Relaxed structures: Fm-3m Cu(100) on Pnma Cs2S(100)

17 cells of Cu(100) on 2 of Cs2S(100), with [053] along [001]; the film is strained by +2.9% and +0.1% in the plane and −2.1% along its normal. The learned potential PET-MAD placed the film on the substrate, for up to three pairs of terminations. DFT then relaxed up to 6 Å on each side of the interface, with the rest of the substrate held and the rest of the film rigid, and the same atoms of each slab alone.

The interface (Cs40Cu119S20), relaxed in r2SCAN+rVV10:
179
Lattice="0 10.4148 0 -10.7079 0 0 0 0 48" pbc="T T F"
Cs -9.362 7.256 7.143
Cs -4.008 7.256 7.143
Cs -9.373 1.041 7.479
Cs -4.019 1.041 7.479
S -6.7 9.224 8.548
S -1.347 9.224 8.548
S -9.369 4.094 8.798
S -4.015 4.094 8.798
Cs -6.689 5.867 9.682
Cs -1.335 5.867 9.682
Cs -6.691 1.847 10.493
Cs -1.337 1.847 10.493
Cs -9.366 8.659 11.038
Cs -4.012 8.659 11.038
Cs -9.366 4.43 12.22
Cs -4.012 4.43 12.22
S -9.369 1.16 12.946
S -4.016 1.16 12.946
S -6.692 6.367 13.078
S -1.339 6.367 13.078
Cs -6.692 9.656 13.873
Cs -1.339 9.656 13.873
Cs -6.692 3.384 14.91
Cs -1.339 3.384 14.91
Cs -9.369 7.031 15.348
Cs -4.016 7.031 15.348
Cs -9.369 0.759 16.385
Cs -4.016 0.759 16.385
S -9.369 4.048 17.18
S -4.016 4.048 17.18
S -6.692 9.255 17.312
S -1.339 9.255 17.312
Cs -6.692 5.966 18.108
Cs -1.339 5.966 18.108
Cs -6.692 1.823 19.144
Cs -1.339 1.823 19.144
Cs -9.369 8.592 19.583
Cs -4.016 8.592 19.583
Cs -9.369 4.449 20.619
Cs -4.016 4.449 20.619
S -9.369 1.16 21.415
S -4.016 1.16 21.415
S -6.692 6.367 21.547
S -1.339 6.367 21.547
Cs -6.696 9.641 22.282
Cs -1.343 9.641 22.282
Cs -6.711 3.516 23.517
Cs -1.364 3.52 23.524
Cs -9.387 7.064 24.118
Cs -4.034 7.065 24.121
Cs -9.39 0.669 24.881
Cs -4.036 0.667 24.887
S -6.714 9.234 25.632
S -1.357 9.232 25.635
S -9.397 4.017 25.921
S -4.044 4.017 25.914
Cs -6.728 6.221 27.184
Cs -1.366 6.213 27.18
Cs -1.361 2.036 27.343
Cs -6.722 2.051 27.338
Cu -3.479 0.35 30.537
Cu -9.153 1.573 30.547
Cu -4.112 2.8 30.531
Cu -9.779 4.025 30.508
Cu -4.738 5.247 30.527
Cu -10.407 6.475 30.548
Cu -5.373 7.7 30.539
Cu -2.855 8.308 30.527
Cu -0.335 8.928 30.52
Cu -8.519 9.537 30.52
Cu -5.999 10.154 30.535
Cu -0.96 0.961 30.581
Cu -6.633 2.189 30.601
Cu -1.594 3.418 30.575
Cu -7.26 4.63 30.556
Cu -2.223 5.855 30.567
Cu -7.896 7.082 30.557
Cu -10.092 0.033 32.237
Cu -7.584 0.642 32.242
Cu -5.048 1.262 32.242
Cu -2.546 1.878 32.246
Cu -0.008 2.5 32.245
Cu -8.22 3.109 32.248
Cu -5.676 3.726 32.248
Cu -3.176 4.329 32.249
Cu -0.636 4.945 32.244
Cu -8.84 5.551 32.24
Cu -6.311 6.169 32.237
Cu -3.801 6.783 32.234
Cu -1.275 7.401 32.234
Cu -9.468 8.013 32.233
Cu -6.946 8.621 32.233
Cu -4.426 9.231 32.233
Cu -1.913 9.835 32.237
Cu -3.482 0.344 34.003
Cu -0.963 0.959 33.996
Cu -9.152 1.57 34.003
Cu -6.633 2.185 33.996
Cu -4.114 2.797 34.006
Cu -1.593 3.412 34.001
Cu -9.781 4.026 34.008
Cu -7.26 4.638 34.001
Cu -4.741 5.254 34.005
Cu -2.22 5.864 33.997
Cu -10.409 6.479 34
Cu -7.891 7.088 33.996
Cu -5.373 7.702 34
Cu -2.854 8.31 34
Cu -0.334 8.925 34.001
Cu -8.522 9.534 34.003
Cu -6.001 10.149 34
Cu -10.096 0.042 35.752
Cu -7.577 0.654 35.752
Cu -5.057 1.267 35.752
Cu -2.538 1.88 35.752
Cu -0.018 2.492 35.752
Cu -8.206 3.105 35.752
Cu -5.687 3.717 35.752
Cu -3.167 4.33 35.752
Cu -0.648 4.943 35.752
Cu -8.836 5.556 35.752
Cu -6.317 6.168 35.752
Cu -3.797 6.781 35.752
Cu -1.278 7.393 35.752
Cu -9.466 8.006 35.752
Cu -6.947 8.619 35.752
Cu -4.427 9.231 35.752
Cu -1.908 9.844 35.752
Cu -3.483 0.349 37.467
Cu -0.963 0.961 37.467
Cu -9.152 1.574 37.467
Cu -6.632 2.187 37.467
Cu -4.113 2.799 37.467
Cu -1.593 3.412 37.467
Cu -9.781 4.024 37.467
Cu -7.262 4.637 37.467
Cu -4.742 5.25 37.467
Cu -2.223 5.862 37.467
Cu -10.411 6.475 37.467
Cu -7.892 7.088 37.467
Cu -5.372 7.7 37.467
Cu -2.853 8.313 37.467
Cu -0.333 8.926 37.467
Cu -8.522 9.538 37.467
Cu -6.002 10.151 37.467
Cu -10.097 0.041 39.212
Cu -7.578 0.654 39.212
Cu -5.058 1.266 39.212
Cu -2.539 1.879 39.212
Cu -0.019 2.492 39.212
Cu -8.207 3.104 39.212
Cu -5.688 3.717 39.212
Cu -3.168 4.33 39.212
Cu -0.649 4.942 39.212
Cu -8.837 5.555 39.212
Cu -6.318 6.168 39.212
Cu -3.798 6.78 39.212
Cu -1.279 7.393 39.212
Cu -9.467 8.005 39.212
Cu -6.948 8.618 39.212
Cu -4.428 9.231 39.212
Cu -1.909 9.843 39.212
Cu -3.484 0.348 40.892
Cu -0.964 0.961 40.892
Cu -9.153 1.573 40.892
Cu -6.633 2.186 40.892
Cu -4.114 2.799 40.892
Cu -1.594 3.411 40.892
Cu -9.783 4.024 40.892
Cu -7.263 4.636 40.892
Cu -4.744 5.249 40.892
Cu -2.224 5.862 40.892
Cu -10.412 6.474 40.892
Cu -7.893 7.087 40.892
Cu -5.374 7.7 40.892
Cu -2.854 8.312 40.892
Cu -0.335 8.925 40.892
Cu -8.523 9.537 40.892
Cu -6.003 10.15 40.892

The strained slab of Fm-3m Cu(100) alone (Cu119), relaxed in r2SCAN+rVV10:
119
Lattice="0 10.4148 0 -10.7079 0 0 0 0 24" pbc="T T F"
Cu -3.486 0.348 6.801
Cu -0.967 0.961 6.801
Cu -9.155 1.573 6.801
Cu -6.636 2.186 6.801
Cu -4.117 2.798 6.801
Cu -1.597 3.411 6.801
Cu -9.785 4.024 6.801
Cu -7.266 4.636 6.801
Cu -4.746 5.249 6.801
Cu -2.227 5.861 6.801
Cu -10.415 6.474 6.801
Cu -7.896 7.087 6.801
Cu -5.376 7.699 6.801
Cu -2.857 8.312 6.801
Cu -0.337 8.925 6.801
Cu -8.525 9.537 6.801
Cu -6.006 10.15 6.801
Cu -10.1 0.041 8.489
Cu -7.581 0.654 8.489
Cu -5.061 1.267 8.489
Cu -2.542 1.879 8.489
Cu -0.022 2.492 8.489
Cu -8.211 3.105 8.49
Cu -5.691 3.717 8.489
Cu -3.172 4.33 8.489
Cu -0.652 4.942 8.489
Cu -8.841 5.555 8.489
Cu -6.321 6.168 8.489
Cu -3.802 6.78 8.489
Cu -1.282 7.393 8.489
Cu -9.47 8.006 8.489
Cu -6.951 8.618 8.489
Cu -4.431 9.231 8.489
Cu -1.912 9.844 8.489
Cu -3.486 0.348 10.249
Cu -0.967 0.96 10.249
Cu -9.155 1.573 10.249
Cu -6.636 2.186 10.249
Cu -4.116 2.798 10.249
Cu -1.597 3.411 10.249
Cu -9.785 4.024 10.249
Cu -7.266 4.636 10.249
Cu -4.746 5.249 10.249
Cu -2.227 5.861 10.249
Cu -10.415 6.474 10.249
Cu -7.896 7.087 10.249
Cu -5.376 7.699 10.249
Cu -2.857 8.312 10.249
Cu -0.337 8.925 10.249
Cu -8.525 9.537 10.249
Cu -6.006 10.15 10.249
Cu -10.1 0.041 12.001
Cu -7.581 0.654 12.001
Cu -5.061 1.267 12.001
Cu -2.542 1.879 12.001
Cu -0.022 2.492 12.001
Cu -8.21 3.104 12.001
Cu -5.691 3.717 12.001
Cu -3.171 4.33 12.001
Cu -0.652 4.942 12.001
Cu -8.84 5.555 12.001
Cu -6.321 6.168 12.001
Cu -3.801 6.78 12.001
Cu -1.282 7.393 12.001
Cu -9.47 8.006 12.001
Cu -6.951 8.618 12.001
Cu -4.431 9.231 12.001
Cu -1.912 9.844 12.001
Cu -3.487 0.348 13.715
Cu -0.967 0.961 13.715
Cu -9.156 1.574 13.715
Cu -6.636 2.186 13.715
Cu -4.117 2.799 13.715
Cu -1.597 3.411 13.715
Cu -9.786 4.024 13.715
Cu -7.266 4.637 13.715
Cu -4.746 5.249 13.715
Cu -2.227 5.862 13.715
Cu -10.415 6.475 13.715
Cu -7.896 7.087 13.715
Cu -5.376 7.7 13.715
Cu -2.857 8.312 13.715
Cu -0.337 8.925 13.715
Cu -8.526 9.538 13.715
Cu -6.006 10.15 13.715
Cu -10.101 0.041 15.46
Cu -7.582 0.653 15.46
Cu -5.062 1.266 15.46
Cu -2.543 1.879 15.46
Cu -0.023 2.491 15.46
Cu -8.211 3.104 15.46
Cu -5.692 3.717 15.46
Cu -3.172 4.329 15.46
Cu -0.653 4.942 15.46
Cu -8.841 5.554 15.46
Cu -6.322 6.167 15.46
Cu -3.802 6.78 15.46
Cu -1.283 7.392 15.46
Cu -9.471 8.005 15.46
Cu -6.952 8.618 15.46
Cu -4.432 9.23 15.46
Cu -1.913 9.843 15.46
Cu -3.488 0.348 17.141
Cu -0.968 0.96 17.141
Cu -9.157 1.573 17.141
Cu -6.637 2.186 17.141
Cu -4.118 2.798 17.141
Cu -1.598 3.411 17.141
Cu -9.787 4.023 17.141
Cu -7.267 4.636 17.141
Cu -4.748 5.249 17.141
Cu -2.228 5.861 17.141
Cu -10.416 6.474 17.141
Cu -7.897 7.087 17.141
Cu -5.378 7.699 17.141
Cu -2.858 8.312 17.141
Cu -0.338 8.925 17.141
Cu -8.527 9.537 17.141
Cu -6.007 10.15 17.141

The interface (Cs40Cu119S20), relaxed in r2SCAN+rVV10:
179
Lattice="0 10.4148 0 -10.7079 0 0 0 0 48" pbc="T T F"
Cs -6.689 3.322 6.776
Cs -1.335 3.322 6.776
Cs -9.367 0.136 7.643
Cs -4.013 0.136 7.643
S -9.371 3.793 8.651
S -4.017 3.793 8.651
S -6.695 9.387 9.127
S -1.341 9.387 9.127
Cs -6.687 6.098 9.572
Cs -1.333 6.098 9.572
Cs -6.69 1.869 10.767
Cs -1.336 1.869 10.767
Cs -9.368 8.602 11.293
Cs -4.014 8.602 11.293
Cs -9.364 4.422 12.146
Cs -4.01 4.422 12.146
S -9.369 1.16 13.029
S -4.016 1.16 13.029
S -6.692 6.367 13.161
S -1.339 6.367 13.161
Cs -6.692 9.656 13.956
Cs -1.339 9.656 13.956
Cs -6.692 3.384 14.993
Cs -1.339 3.384 14.993
Cs -9.369 7.031 15.431
Cs -4.016 7.031 15.431
Cs -9.369 0.759 16.468
Cs -4.016 0.759 16.468
S -9.369 4.048 17.263
S -4.016 4.048 17.263
S -6.692 9.255 17.395
S -1.339 9.255 17.395
Cs -6.692 5.966 18.191
Cs -1.339 5.966 18.191
Cs -6.692 1.823 19.227
Cs -1.339 1.823 19.227
Cs -9.369 8.592 19.666
Cs -4.016 8.592 19.666
Cs -9.369 4.449 20.702
Cs -4.016 4.449 20.702
S -9.369 1.16 21.498
S -4.016 1.16 21.498
S -6.692 6.367 21.63
S -1.339 6.367 21.63
Cs -6.688 9.691 22.52
Cs -1.341 9.684 22.535
Cs -6.671 3.477 23.561
Cs -1.347 3.492 23.565
Cs -9.354 7.073 23.917
Cs -4.021 7.084 23.908
Cs -9.379 0.852 25.404
Cs -3.995 0.865 25.508
S -9.361 4.237 25.688
S -4.011 4.273 25.726
S -1.34 8.931 25.883
S -6.683 8.998 25.861
Cs -1.309 4.89 27.539
Cs -6.704 4.745 27.578
Cs -4.044 7.896 27.644
Cs -9.343 7.984 27.66
Cu -1.175 0.35 30.887
Cu -9.36 0.963 30.897
Cu -6.844 1.583 30.895
Cu -4.321 2.196 30.893
Cu -1.804 2.809 30.907
Cu -9.989 3.423 30.898
Cu -7.477 4.033 30.933
Cu -4.948 4.649 30.914
Cu -2.437 5.262 30.927
Cu -10.618 5.871 30.92
Cu -8.101 6.479 30.93
Cu -5.589 7.086 30.924
Cu -3.057 7.699 30.941
Cu -0.55 8.311 30.912
Cu -8.728 8.93 30.941
Cu -6.216 9.537 30.892
Cu -3.693 10.152 30.909
Cu -7.78 0.056 32.603
Cu -5.269 0.661 32.592
Cu -2.747 1.273 32.596
Cu -0.23 1.884 32.591
Cu -8.422 2.493 32.602
Cu -5.896 3.106 32.601
Cu -3.38 3.718 32.606
Cu -0.858 4.331 32.608
Cu -9.054 4.946 32.615
Cu -6.526 5.558 32.62
Cu -4.013 6.172 32.62
Cu -1.483 6.786 32.62
Cu -9.68 7.401 32.619
Cu -7.151 8.016 32.616
Cu -4.641 8.631 32.608
Cu -2.114 9.246 32.608
Cu -10.311 9.856 32.601
Cu -1.173 0.359 34.365
Cu -9.363 0.967 34.365
Cu -6.841 1.58 34.366
Cu -4.323 2.188 34.364
Cu -1.804 2.802 34.366
Cu -9.995 3.412 34.367
Cu -7.474 4.025 34.367
Cu -4.954 4.637 34.37
Cu -2.434 5.252 34.368
Cu -10.623 5.865 34.372
Cu -8.103 6.481 34.37
Cu -5.582 7.095 34.372
Cu -3.063 7.709 34.367
Cu -0.543 8.323 34.37
Cu -8.731 8.936 34.367
Cu -6.21 9.549 34.368
Cu -3.693 10.16 34.366
Cu -7.787 0.048 36.118
Cu -5.268 0.661 36.118
Cu -2.748 1.273 36.118
Cu -0.229 1.886 36.118
Cu -8.417 2.499 36.118
Cu -5.898 3.111 36.118
Cu -3.378 3.724 36.118
Cu -0.859 4.337 36.118
Cu -9.047 4.949 36.118
Cu -6.528 5.562 36.118
Cu -4.008 6.174 36.118
Cu -1.489 6.787 36.118
Cu -9.677 7.4 36.118
Cu -7.158 8.012 36.118
Cu -4.638 8.625 36.118
Cu -2.119 9.238 36.118
Cu -10.307 9.85 36.118
Cu -1.174 0.355 37.833
Cu -9.363 0.968 37.833
Cu -6.843 1.58 37.833
Cu -4.323 2.193 37.833
Cu -1.804 2.805 37.833
Cu -9.992 3.418 37.833
Cu -7.473 4.031 37.833
Cu -4.953 4.643 37.833
Cu -2.434 5.256 37.833
Cu -10.622 5.869 37.833
Cu -8.103 6.481 37.833
Cu -5.583 7.094 37.833
Cu -3.064 7.707 37.833
Cu -0.544 8.319 37.833
Cu -8.733 8.932 37.833
Cu -6.213 9.544 37.833
Cu -3.694 10.157 37.833
Cu -7.788 0.047 39.578
Cu -5.269 0.66 39.578
Cu -2.749 1.273 39.578
Cu -0.23 1.885 39.578
Cu -8.418 2.498 39.578
Cu -5.899 3.111 39.578
Cu -3.379 3.723 39.578
Cu -0.86 4.336 39.578
Cu -9.048 4.949 39.578
Cu -6.529 5.561 39.578
Cu -4.009 6.174 39.578
Cu -1.49 6.787 39.578
Cu -9.678 7.399 39.578
Cu -7.159 8.012 39.578
Cu -4.639 8.624 39.578
Cu -2.12 9.237 39.578
Cu -10.308 9.85 39.578
Cu -1.175 0.354 41.258
Cu -9.364 0.967 41.258
Cu -6.844 1.579 41.258
Cu -4.325 2.192 41.258
Cu -1.805 2.805 41.258
Cu -9.993 3.417 41.258
Cu -7.474 4.03 41.258
Cu -4.955 4.643 41.258
Cu -2.435 5.255 41.258
Cu -10.623 5.868 41.258
Cu -8.104 6.481 41.258
Cu -5.584 7.093 41.258
Cu -3.065 7.706 41.258
Cu -0.545 8.319 41.258
Cu -8.734 8.931 41.258
Cu -6.214 9.544 41.258
Cu -3.695 10.156 41.258
